Relaxed point defects in WP4Si2 (R3m)

Each is one defect in a periodic cell, named by the atoms that it adds and removes. Nearby atoms may have rearranged, and its site needn't be the most stable one. Unless it was free, the lattice is the bulk crystal's, which may come from another functional.

P in place of one W atom (P37Si18W8, charge +1, atomic moments summing to 1.5 μB), loosely relaxed in r2SCAN+rVV10:
63
Lattice="-10.3289 0 0 -5.1645 8.9451 0 -1.7215 -0.9939 -12.6807" pbc="T T T"
W -10.284 2.04 -12.664
W -6.875 1.965 -12.669
W -13.794 2.052 -12.652
W -8.637 4.886 -12.666
W -5.124 4.875 -12.652
W -12.061 4.972 -12.677
W -13.677 7.944 -12.651
W -10.406 7.926 -12.65
P -12.041 1.091 -11.325
P -15.396 6.892 -11.319
P -8.683 6.893 -11.337
P -8.595 0.992 -11.234
P -5.157 0.983 -11.237
P -6.887 3.942 -11.235
P -13.755 3.977 -11.201
P -10.353 3.982 -11.222
P -12.049 6.932 -11.196
Si -12.051 1.011 -9.073
Si -15.486 6.952 -9.074
Si -8.614 6.954 -9.082
Si -8.607 0.997 -8.983
Si -5.171 0.998 -8.984
Si -13.775 3.982 -8.957
Si -10.344 3.981 -8.975
Si -6.891 3.967 -8.983
Si -12.06 6.949 -8.951
P -6.886 7.953 -8.093
P -10.345 1.98 -8.003
P -6.888 1.984 -7.963
P -3.429 1.973 -7.999
P -8.612 4.991 -8.014
P -5.178 4.994 -7.998
P -13.801 7.945 -7.993
P -10.306 7.942 -8.006
P -12.054 4.964 -7.939
P -6.902 -0.012 -4.682
P -3.434 -0.007 -4.686
P -12.048 2.959 -4.679
P -8.604 2.965 -4.68
P -5.157 2.965 -4.668
P -10.325 5.948 -4.727
P -6.881 5.945 -4.686
P -13.782 5.957 -4.681
P -10.328 -0.016 -4.619
Si -10.327 1.992 -3.652
Si -6.886 1.975 -3.664
Si -3.439 1.972 -3.653
Si -12.046 4.964 -3.708
Si -8.615 4.962 -3.693
Si -5.168 4.956 -3.662
Si -10.332 7.932 -3.713
Si -6.905 7.923 -3.659
Si -13.763 7.929 -3.641
P -12.035 4.972 -1.464
P -10.329 7.922 -1.471
P -10.326 2.031 -1.381
P -6.876 1.979 -1.41
P -3.435 1.973 -1.396
P -5.162 4.941 -1.41
P -8.628 4.971 -1.448
P -13.732 7.915 -1.366
P -6.937 7.905 -1.388
P -10.342 -0.01 -0.519

P in place of one W atom (P37Si18W8, charge +3), loosely relaxed in r2SCAN+rVV10:
63
Lattice="-10.3289 0 0 -5.1645 8.9451 0 -1.7215 -0.9939 -12.6807" pbc="T T T"
W -10.258 2.042 -12.651
W -6.882 1.971 -12.667
W -8.621 4.861 -12.663
W -5.15 4.873 -12.652
W -12.062 4.978 -12.674
W -8.527 -0.982 -12.647
W -3.472 2.051 -12.637
W -10.406 7.934 -12.641
P -12.035 1.153 -11.295
P -15.407 6.9 -11.322
P -8.7 6.878 -11.33
P -8.592 0.998 -11.207
P -5.164 0.99 -11.22
P -6.89 3.939 -11.209
P -13.768 3.988 -11.191
P -10.347 3.987 -11.198
P -12.058 6.943 -11.19
Si -15.496 6.969 -9.051
Si -8.605 6.963 -9.056
Si -12.047 1.019 -9.031
Si -5.166 1.002 -8.954
Si -8.603 1.001 -8.945
Si -13.769 3.993 -8.94
Si -10.339 3.986 -8.946
Si -6.887 3.971 -8.947
Si -12.057 6.951 -8.937
P -6.887 7.963 -8.065
P -10.341 1.988 -7.975
P -3.427 1.988 -7.979
P -8.608 5 -7.997
P -5.172 5.009 -7.989
P -13.799 7.944 -7.982
P -10.304 7.942 -7.997
P -6.881 1.987 -7.936
P -12.05 4.971 -7.926
P -6.896 -0.026 -4.701
P -3.44 -0.017 -4.703
P -12.048 2.954 -4.685
P -8.604 2.953 -4.699
P -5.151 2.951 -4.68
P -13.773 5.944 -4.703
P -10.324 5.94 -4.733
P -6.879 5.931 -4.713
P -10.329 -0.024 -4.628
Si -10.326 1.987 -3.676
Si -6.886 1.961 -3.696
Si -3.434 1.957 -3.671
Si -5.163 4.949 -3.699
Si -12.043 4.956 -3.719
Si -8.61 4.95 -3.719
Si -13.759 7.915 -3.676
Si -10.331 7.924 -3.725
Si -6.911 7.907 -3.696
P -12.036 4.975 -1.462
P -8.638 4.972 -1.464
P -10.334 7.925 -1.47
P -10.322 2.044 -1.392
P -6.87 1.986 -1.429
P -3.443 1.977 -1.398
P -5.165 4.926 -1.436
P -13.725 7.902 -1.395
P -6.959 7.884 -1.417
P -10.348 -0.027 -0.625

P in place of one W atom (P37Si18W8, charge +2, atomic moments summing to 0.7 μB), loosely relaxed in r2SCAN+rVV10:
63
Lattice="-10.3289 0 0 -5.1645 8.9451 0 -1.7215 -0.9939 -12.6807" pbc="T T T"
W -10.27 2.02 -12.658
W -6.875 1.979 -12.669
W -8.622 4.882 -12.66
W -5.121 4.867 -12.654
W -12.077 4.979 -12.676
W -13.671 7.947 -12.654
W -13.795 2.065 -12.638
W -10.412 7.927 -12.644
P -12.038 1.118 -11.309
P -15.397 6.895 -11.329
P -8.698 6.878 -11.325
P -8.581 0.992 -11.225
P -5.157 0.984 -11.23
P -6.885 3.947 -11.221
P -13.756 3.983 -11.184
P -10.351 3.979 -11.225
P -12.053 6.933 -11.186
Si -12.057 1.014 -9.052
Si -15.503 6.964 -9.069
Si -8.622 6.953 -9.065
Si -8.607 0.997 -8.968
Si -5.172 1 -8.97
Si -10.345 3.982 -8.972
Si -6.892 3.971 -8.964
Si -13.776 3.987 -8.937
Si -12.065 6.948 -8.938
P -6.897 7.956 -8.081
P -10.346 1.984 -7.998
P -6.889 1.986 -7.952
P -3.434 1.978 -7.983
P -8.617 4.989 -8.005
P -5.181 5.008 -7.993
P -13.812 7.944 -7.99
P -10.313 7.944 -7.997
P -12.05 4.964 -7.931
P -6.898 -0.014 -4.701
P -3.435 -0.006 -4.691
P -12.046 2.954 -4.681
P -8.604 2.964 -4.68
P -5.153 2.965 -4.673
P -10.318 5.943 -4.732
P -6.885 5.941 -4.692
P -13.779 5.954 -4.703
P -10.331 -0.016 -4.623
Si -10.324 1.99 -3.659
Si -6.883 1.969 -3.681
Si -3.437 1.97 -3.657
Si -12.045 4.962 -3.726
Si -8.613 4.958 -3.69
Si -5.163 4.959 -3.681
Si -13.759 7.925 -3.667
Si -10.332 7.93 -3.728
Si -6.908 7.918 -3.672
P -12.031 4.972 -1.478
P -10.327 7.921 -1.481
P -10.317 2.034 -1.381
P -6.86 1.983 -1.42
P -3.432 1.973 -1.392
P -5.16 4.941 -1.422
P -8.632 4.966 -1.435
P -13.721 7.904 -1.389
P -6.946 7.891 -1.398
P -10.339 -0.024 -0.572

W in place of one P atom (P35Si18W10, charge +3), loosely relaxed in r2SCAN+rVV10:
63
Lattice="-10.3289 0 0 -5.1645 8.9451 0 -1.7215 -0.9939 -12.6807" pbc="T T T"
W -3.456 1.988 -12.654
W -8.639 4.916 -12.67
W -5.169 4.918 -12.651
W -10.319 1.974 -12.634
W -12.092 4.935 -12.642
W -13.797 7.945 -12.636
W -7.077 7.832 -12.515
P -5.199 1.027 -11.287
P -6.875 3.909 -11.272
P -12.08 1.019 -11.208
P -8.602 0.981 -11.212
P -13.791 3.947 -11.188
P -10.432 3.926 -11.155
P -15.495 6.886 -11.199
P -12.152 6.886 -11.165
W -9.722 6.329 -10.735
Si -7.714 7.452 -10.083
Si -8.559 1.017 -8.951
Si -5.152 1.012 -9.046
Si -6.872 3.988 -9.035
Si -11.971 1.088 -8.923
Si -13.767 3.976 -8.919
Si -10.297 4.029 -8.88
Si -15.368 6.97 -8.915
Si -11.999 6.95 -8.89
P -8.555 5.386 -8.528
P -9.996 7.8 -8.519
P -6.876 7.942 -8.095
P -6.844 2.013 -7.956
P -3.441 1.972 -7.958
P -10.238 2.035 -7.894
P -12.051 4.967 -7.877
P -5.177 4.967 -7.948
P -13.687 8 -7.88
P -10.381 -0.024 -4.652
P -3.501 -0.028 -4.683
P -5.216 2.958 -4.677
P -10.373 5.95 -4.686
P -6.941 5.941 -4.687
P -6.963 -0.038 -4.63
P -12.074 2.949 -4.641
P -8.679 2.952 -4.638
P -13.818 5.968 -4.643
Si -6.941 1.968 -3.673
Si -3.492 1.963 -3.688
Si -12.09 4.956 -3.675
Si -8.661 4.956 -3.673
Si -5.22 4.951 -3.689
Si -10.383 7.928 -3.666
Si -6.948 7.926 -3.675
Si -10.38 1.941 -3.603
Si -13.852 7.937 -3.597
P -6.932 1.953 -1.415
P -3.454 1.994 -1.435
P -12.062 4.948 -1.422
P -8.64 4.938 -1.415
P -5.162 4.944 -1.438
P -10.377 7.938 -1.406
P -6.955 7.901 -1.403
P -10.344 1.892 -1.319
P -13.874 7.957 -1.314
W -5.196 2.955 -0.015
W -8.651 8.931 -0.004

W in place of one P atom (P35Si18W10, charge -1, atomic moments summing to 1.6 μB), loosely relaxed in r2SCAN+rVV10:
63
Lattice="-10.3289 0 0 -5.1645 8.9451 0 -1.7215 -0.9939 -12.6807" pbc="T T T"
W -6.872 1.977 -12.66
W -15.47 4.942 -12.671
W -12.04 4.947 -12.676
P -12.04 0.981 -11.278
P -8.601 0.965 -11.276
P -5.147 0.963 -11.263
P -10.315 3.959 -11.274
P -15.476 6.942 -11.28
P -12.038 6.934 -11.272
P -8.601 6.942 -11.282
P -13.748 3.967 -11.238
P -6.884 3.974 -11.238
Si -12.063 1.006 -9.034
Si -8.617 1.002 -9.034
Si -5.172 1.009 -8.998
Si -13.779 3.984 -8.972
Si -10.341 3.975 -9.037
Si -6.898 3.991 -8.971
Si -15.499 6.964 -9.036
Si -12.065 6.976 -9.028
Si -8.614 6.979 -9.04
P -10.338 1.991 -8.01
P -6.904 1.988 -7.986
P -3.442 1.986 -7.977
P -12.014 5.003 -7.967
P -8.665 5.01 -7.974
P -5.172 4.995 -7.974
P -10.336 7.93 -7.979
P -13.785 7.962 -8.005
P -6.889 7.961 -8.017
W -10.274 5.849 -5.327
P -10.347 0.009 -4.672
P -6.881 -0.021 -4.667
P -8.621 2.999 -4.67
P -13.766 5.946 -4.681
P -6.905 5.946 -4.678
P -3.486 -0.006 -4.635
P -12.078 3.01 -4.634
P -5.183 2.996 -4.642
Si -11.919 5.093 -3.772
Si -10.363 7.735 -3.786
Si -10.346 2.007 -3.689
Si -6.91 1.972 -3.674
Si -3.467 1.991 -3.657
Si -8.716 5.047 -3.75
Si -5.168 5.007 -3.663
Si -13.788 7.938 -3.704
Si -6.908 7.939 -3.7
P -12.024 4.972 -1.463
P -8.607 4.963 -1.456
P -10.32 7.89 -1.479
P -10.323 1.982 -1.431
P -6.869 1.976 -1.421
P -3.439 1.98 -1.41
P -5.15 4.949 -1.411
P -13.763 7.92 -1.438
P -6.877 7.926 -1.439
W -12.034 2.985 0.001
W -8.596 2.972 -0.008
W -6.873 5.942 -0.001
W -15.481 8.927 -0.01
W -12.023 8.91 -0.018
W -8.605 8.91 -0.016

W in place of one P atom (P35Si18W10, charge -3), loosely relaxed in r2SCAN+rVV10:
63
Lattice="-10.3289 0 0 -5.1645 8.9451 0 -1.7215 -0.9939 -12.6807" pbc="T T T"
W -13.793 7.904 -12.656
W -10.345 7.91 -12.669
P -12.065 0.994 -11.312
P -8.608 0.982 -11.286
P -13.783 3.938 -11.32
P -6.853 3.955 -11.316
P -15.509 6.913 -11.255
P -8.611 6.91 -11.28
P -5.131 0.951 -11.248
P -10.37 3.979 -11.181
P -12.054 6.861 -11.215
Si -12.043 1.047 -9.053
Si -6.79 3.958 -9.064
Si -13.541 4.246 -9.086
Si -8.56 0.943 -9.046
Si -5.061 0.998 -8.966
Si -8.631 6.928 -9.027
Si -15.543 6.968 -9.003
Si -12.18 6.533 -8.882
Si -10.406 4.049 -8.818
P -3.354 2.178 -8.084
P -10.282 1.939 -8.029
P -6.842 1.968 -8.045
P -8.511 4.945 -8.029
P -5.092 4.966 -8.049
P -10.395 7.839 -8.014
P -13.781 7.891 -8.029
P -6.941 7.995 -8.045
P -11.587 5.163 -7.133
W -10.198 6.374 -5.426
P -10.42 0.002 -4.661
P -6.958 0.099 -4.656
P -12.125 2.98 -4.666
P -8.671 3.023 -4.688
P -6.861 5.906 -4.681
P -13.754 5.978 -4.683
P -3.573 -0.26 -4.637
P -5.228 2.959 -4.647
Si -11.788 5.177 -3.956
Si -8.829 5.107 -3.928
Si -3.519 1.869 -3.748
Si -10.388 2.011 -3.699
Si -5.123 4.971 -3.661
Si -6.923 7.857 -3.658
Si -13.834 7.974 -3.718
Si -6.998 2.054 -3.625
Si -10.581 7.862 -3.62
P -12.001 4.976 -1.567
P -3.454 1.901 -1.474
P -8.634 4.967 -1.545
P -13.766 7.952 -1.462
P -10.313 1.974 -1.437
P -6.899 1.973 -1.385
P -5.167 4.929 -1.411
P -10.369 7.913 -1.393
P -6.903 7.898 -1.404
W -1.743 2.964 -0.069
W -13.733 5.959 -0.061
W -5.123 2.922 -0.006
W -8.616 3.034 -0.005
W -10.313 5.903 -0.031
W -6.939 5.9 -0.005
W -5.148 8.904 -0.014

W in place of one P atom (P35Si18W10, charge +2, atomic moments summing to 0.8 μB), loosely relaxed in r2SCAN+rVV10:
63
Lattice="-10.3289 0 0 -5.1645 8.9451 0 -1.7215 -0.9939 -12.6807" pbc="T T T"
W -3.456 2.001 -12.653
W -10.317 1.966 -12.639
W -12.097 4.935 -12.646
W -5.152 4.918 -12.649
W -13.796 7.948 -12.637
W -7.063 7.828 -12.509
P -5.201 1.024 -11.292
P -6.875 3.905 -11.283
P -12.079 1.017 -11.213
P -8.605 0.98 -11.208
P -13.784 3.948 -11.185
P -10.43 3.939 -11.159
P -15.486 6.886 -11.198
P -12.138 6.881 -11.164
W -9.672 6.364 -10.756
Si -7.686 7.457 -10.08
Si -5.155 0.99 -9.051
Si -8.563 1.018 -8.954
Si -6.883 3.994 -9.046
Si -11.965 1.091 -8.929
Si -13.765 3.972 -8.919
Si -10.302 4.059 -8.895
Si -11.991 6.934 -8.893
Si -15.363 6.971 -8.915
P -8.562 5.381 -8.507
P -10.011 7.781 -8.502
P -6.864 7.95 -8.093
P -6.842 2.014 -7.97
P -3.445 1.961 -7.972
P -5.181 4.962 -7.959
P -10.24 2.052 -7.916
P -12.06 4.96 -7.864
P -13.683 7.996 -7.893
P -3.496 -0.025 -4.67
P -5.216 2.963 -4.677
P -6.938 5.949 -4.669
P -10.373 5.95 -4.689
P -10.385 -0.022 -4.64
P -6.968 -0.035 -4.638
P -12.071 2.951 -4.643
P -8.683 2.951 -4.636
P -13.819 5.97 -4.64
Si -6.941 1.968 -3.673
Si -3.491 1.972 -3.682
Si -12.089 4.957 -3.675
Si -8.662 4.956 -3.67
Si -5.216 4.952 -3.675
Si -10.389 7.931 -3.671
Si -10.381 1.943 -3.59
Si -13.852 7.94 -3.589
Si -6.947 7.93 -3.643
P -6.937 1.949 -1.42
P -3.447 2 -1.437
P -12.06 4.949 -1.426
P -8.653 4.925 -1.417
P -5.153 4.943 -1.43
P -10.401 7.93 -1.416
P -6.972 7.899 -1.376
P -10.351 1.887 -1.309
P -13.87 7.952 -1.309
W -5.203 2.946 -0.019
W -6.931 5.884 -0.001
W -8.694 8.937 -0.022

W in place of one P atom (P35Si18W10, charge -2, atomic moments summing to 0.8 μB), loosely relaxed in r2SCAN+rVV10:
63
Lattice="-10.3289 0 0 -5.1645 8.9451 0 -1.7215 -0.9939 -12.6807" pbc="T T T"
W -13.821 7.92 -12.643
W -10.298 7.927 -12.65
P -12.061 1.001 -11.339
P -8.613 0.988 -11.28
P -13.8 3.925 -11.305
P -6.86 3.937 -11.35
P -8.596 6.904 -11.253
P -5.131 0.961 -11.235
P -10.364 3.978 -11.169
P -15.516 6.903 -11.245
P -12.048 6.854 -11.227
Si -12.036 1.051 -9.073
Si -6.776 3.946 -9.094
Si -13.542 4.24 -9.081
Si -8.558 0.955 -9.041
Si -8.608 6.916 -9.001
Si -15.545 6.967 -8.993
Si -5.047 1.011 -8.949
Si -12.181 6.562 -8.899
Si -10.376 4.055 -8.8
P -3.335 2.178 -8.073
P -5.093 4.959 -8.055
P -10.287 1.941 -8.023
P -6.836 1.972 -8.044
P -8.472 4.926 -8.025
P -10.386 7.838 -8.009
P -13.781 7.898 -8.035
P -6.931 8.012 -8.035
P -11.603 5.212 -7.16
W -10.28 6.573 -5.431
P -6.916 -0.055 -4.668
P -10.406 0.023 -4.668
P -5.231 2.943 -4.692
P -12.111 2.981 -4.695
P -8.684 3.025 -4.698
P -6.856 5.92 -4.701
P -13.83 5.958 -4.686
P -3.577 -0.278 -4.625
Si -11.852 5.175 -3.973
Si -8.835 5.162 -3.947
Si -3.516 1.881 -3.773
Si -10.39 2.024 -3.682
Si -6.98 1.991 -3.695
Si -13.858 7.943 -3.707
Si -6.901 7.867 -3.667
Si -5.171 4.922 -3.645
Si -10.492 7.897 -3.459
P -12.009 4.975 -1.58
P -8.647 4.984 -1.56
P -3.445 1.892 -1.492
P -13.768 7.946 -1.459
P -6.906 1.945 -1.429
P -10.318 1.974 -1.419
P -5.178 4.919 -1.396
P -6.898 7.906 -1.415
P -10.35 7.912 -1.283
W -1.767 2.977 -0.078
W -13.719 5.958 -0.066
W -5.133 2.882 -0.024
W -8.589 3.045 -0.023
W -10.321 5.856 -0.016
W -6.963 5.92 -0.011
W -5.151 8.882 -0.012

P in place of one Si atom (P77Si37W19, charge +1), relaxed in r2SCAN+rVV10:
133
Lattice="-12.0504 -8.9451 0 1.7215 -14.9085 0 -3.443 -7.9512 12.6807" pbc="T T T"
W -6.89 -17.893 0.001
W -8.619 -14.901 0.004
W -5.163 -14.901 0.002
W 1.717 -14.905 0.004
W -3.445 -11.92 0
W -0.003 -11.924 0
W -8.613 -8.943 0
W -5.169 -8.94 0.004
W -1.727 -8.942 0.004
W -6.889 -5.963 0
W -3.445 -5.96 0.004
W -0.009 -5.959 -0.001
W -1.725 -2.976 0
P -10.33 -21.861 1.424
P -6.889 -21.864 1.42
P -8.619 -18.885 1.411
P -5.159 -18.885 1.413
P -10.342 -15.904 1.412
P -6.89 -15.898 1.386
P -3.437 -15.903 1.412
P -0.005 -15.897 1.424
P -12.056 -12.916 1.42
P -8.612 -12.906 1.412
P -5.17 -12.907 1.412
P -1.723 -12.916 1.42
P -10.333 -9.937 1.424
P -6.891 -9.933 1.422
P -3.449 -9.935 1.427
P -0.004 -9.938 1.422
P -5.167 -6.951 1.426
P -1.724 -6.955 1.427
P -3.444 -3.971 1.422
Si -8.626 -18.877 3.646
Si -5.141 -18.879 3.648
Si -10.334 -15.92 3.647
P -6.884 -15.9 3.608
Si -3.434 -15.921 3.647
Si -8.591 -12.904 3.647
Si -5.177 -12.903 3.648
Si -10.319 -21.858 3.67
Si -6.883 -21.861 3.662
Si -12.059 -18.893 3.666
Si -1.705 -18.885 3.666
Si -0.007 -15.896 3.67
Si -12.047 -12.92 3.663
Si -1.723 -12.92 3.663
Si -10.327 -9.946 3.67
Si -6.889 -9.922 3.666
Si -3.456 -9.941 3.672
Si -1.709 -6.965 3.672
Si -5.159 -6.941 3.672
P -6.884 -17.836 4.635
P -8.562 -14.932 4.637
P -5.209 -14.933 4.635
P -10.328 -23.851 4.685
P -12.051 -20.878 4.685
P -8.592 -20.852 4.688
P -5.174 -20.854 4.688
P -10.336 -17.893 4.683
P -3.433 -17.893 4.683
P 0.009 -17.884 4.685
P -12.03 -14.905 4.689
P -1.742 -14.903 4.689
P -10.321 -11.945 4.688
P -6.885 -11.915 4.683
P -3.451 -11.942 4.689
P -1.727 -8.955 4.688
P -8.613 -8.937 4.685
P -5.171 -8.932 4.688
P -3.428 -5.96 4.688
P -10.334 -25.84 8.002
P -12.055 -22.863 8.003
P -8.616 -22.861 8.002
P -5.17 -22.86 8
P -10.336 -19.879 8.002
P -6.892 -19.875 8.001
P -3.447 -19.879 7.999
P -12.057 -16.899 7.999
P -8.613 -16.897 8.004
P -5.171 -16.897 8.004
P -1.727 -16.899 8.003
P -13.777 -13.916 8
P -10.331 -13.917 8.001
P -6.892 -13.916 8.004
P -3.452 -13.918 8.001
P -8.612 -10.932 8.003
P -5.171 -10.933 7.999
P -1.728 -10.934 8
P -3.449 -7.952 7.999
Si -12.053 -26.837 9.012
Si -10.334 -23.854 9.02
Si -6.891 -23.851 9.013
Si -12.058 -20.873 9.012
Si -8.613 -20.872 9.012
Si -5.168 -20.871 9.012
Si -1.726 -20.873 9.013
Si -13.778 -17.891 9.013
Si -10.335 -17.89 9.014
Si -6.891 -17.889 9.017
Si -3.448 -17.892 9.014
Si -12.055 -14.911 9.012
Si -8.611 -14.909 9.017
Si -5.171 -14.91 9.017
Si -1.727 -14.91 9.012
Si -10.334 -11.927 9.012
Si -6.89 -11.926 9.014
Si -3.449 -11.927 9.011
Si -5.169 -8.944 9.013
P -12.056 -26.835 11.257
P -8.608 -26.836 11.257
P -13.781 -23.85 11.257
P -6.886 -23.85 11.257
P -10.334 -23.85 11.27
P -12.057 -20.865 11.257
P -8.61 -20.864 11.257
P -5.168 -20.867 11.256
P -1.726 -20.871 11.258
P -13.778 -17.885 11.257
P -10.332 -17.882 11.258
P -6.891 -17.884 11.261
P -3.451 -17.888 11.258
P -12.053 -14.906 11.256
P -8.608 -14.905 11.261
P -5.17 -14.907 11.261
P -6.886 -11.925 11.258
P -3.449 -11.923 11.256
P -5.166 -8.94 11.258
W -12.054 -28.823 12.679
W -13.779 -25.84 12.678
W -6.887 -25.839 12.679
W -5.165 -22.854 12.679
W -13.781 -19.872 12.679
W -10.334 -19.87 12.678

One interstitial Si atom (P76Si39W19, charge +2), relaxed in r2SCAN+rVV10:
134
Lattice="-12.0504 -8.9451 0 1.7215 -14.9085 0 -3.443 -7.9512 12.6807" pbc="T T T"
P -5.168 -12.918 1.27
P -10.33 -21.863 1.399
P -6.89 -21.864 1.399
P -8.61 -18.883 1.399
P -5.175 -18.88 1.397
P -10.322 -15.901 1.401
P -6.884 -15.9 1.39
P -3.454 -15.891 1.394
P -0.009 -15.888 1.401
P -12.05 -12.915 1.409
P -8.601 -12.918 1.395
P -1.727 -12.912 1.391
P -10.327 -9.931 1.398
P -6.89 -9.941 1.39
P -3.449 -9.946 1.396
P -0.001 -9.943 1.398
P -5.173 -6.963 1.4
P -1.723 -6.96 1.41
P -3.453 -3.97 1.41
Si -5.165 -12.915 3.435
Si -10.325 -21.866 3.645
Si -6.884 -21.859 3.644
Si -12.051 -18.886 3.642
Si -8.61 -18.883 3.644
Si -5.166 -18.88 3.64
Si -10.344 -15.911 3.648
Si -6.935 -15.918 3.639
Si -3.397 -15.917 3.642
Si 0.018 -15.907 3.649
Si -1.682 -12.952 3.638
Si -8.645 -12.95 3.641
Si -10.325 -9.936 3.641
Si -6.877 -9.885 3.637
Si -3.45 -9.89 3.643
Si -5.165 -6.937 3.648
Si -1.716 -18.877 3.655
Si -12.048 -12.924 3.654
Si -1.726 -6.954 3.656
P -5.168 -14.855 4.552
P -3.484 -11.952 4.554
P -6.846 -11.945 4.551
P -10.32 -23.851 4.664
P -12.05 -20.87 4.667
P -8.607 -20.868 4.661
P -5.168 -20.863 4.663
P -10.333 -17.895 4.663
P -6.885 -17.889 4.666
P -3.449 -17.889 4.67
P 0.007 -17.888 4.671
P -12.053 -14.91 4.671
P -8.625 -14.916 4.681
P -1.705 -14.916 4.682
P -10.327 -11.919 4.669
P -8.609 -8.941 4.666
P -5.164 -8.923 4.681
P -1.718 -8.947 4.671
P -3.445 -5.956 4.67
Si -5.169 -12.928 6.329
P -12.048 -22.857 7.949
P -10.336 -25.847 7.963
P -8.613 -22.861 7.956
P -5.177 -22.852 7.951
P -10.339 -19.879 7.958
P -6.891 -19.875 7.957
P -3.445 -19.876 7.963
P -12.061 -16.894 7.962
P -8.617 -16.906 7.95
P -5.166 -16.896 7.971
P -1.727 -16.912 7.965
P -13.779 -13.916 7.969
P -10.349 -13.909 7.964
P -8.615 -10.937 7.969
P -5.172 -10.947 8.05
P -1.732 -10.93 7.969
P -3.44 -7.944 7.966
P -6.879 -13.907 8.051
P -3.461 -13.909 8.051
Si -12.05 -26.841 8.988
Si -10.331 -23.858 8.971
Si -6.893 -23.848 8.975
Si -12.052 -20.875 8.976
Si -8.613 -20.871 8.966
Si -5.168 -20.865 8.972
Si -1.726 -20.866 8.987
Si -13.774 -17.884 8.991
Si -10.342 -17.891 8.973
Si -6.897 -17.892 8.977
Si -3.445 -17.898 8.993
Si -12.063 -14.911 8.986
Si -8.666 -14.939 8.987
Si -1.673 -14.94 8.987
Si -10.342 -11.926 8.991
Si -5.172 -8.886 8.989
Si -5.169 -14.952 9.052
Si -6.93 -11.905 9.051
Si -3.412 -11.904 9.051
P -12.058 -26.836 11.233
P -8.612 -26.833 11.237
P -13.775 -23.854 11.235
P -10.344 -23.862 11.214
P -6.879 -23.864 11.218
P -12.069 -20.873 11.219
P -8.611 -20.869 11.21
P -5.155 -20.871 11.216
P -1.722 -20.871 11.232
P -13.775 -17.887 11.237
P -10.337 -17.874 11.217
P -6.885 -17.873 11.219
P -3.446 -17.889 11.239
P -12.055 -14.902 11.231
P -8.613 -14.906 11.237
P -5.167 -8.942 11.239
P -5.166 -14.91 11.271
P -6.894 -11.925 11.27
P -3.444 -11.921 11.271
W -12.051 -22.855 12.65
W -8.612 -22.885 12.624
W -10.357 -19.863 12.625
W -6.865 -19.861 12.625
W -12.053 -28.821 12.657
W -13.774 -25.84 12.661
W -10.339 -25.838 12.652
W -6.894 -25.832 12.664
W -5.173 -22.853 12.651
W -13.767 -19.874 12.664
W -3.444 -19.881 12.653
W -12.051 -16.889 12.652
W -8.612 -16.899 12.651
W -5.171 -16.901 12.665
W -10.334 -13.913 12.659
W -6.894 -13.916 12.671
W -3.44 -13.916 12.671
W -5.17 -10.924 12.672
W -3.446 -7.948 12.66
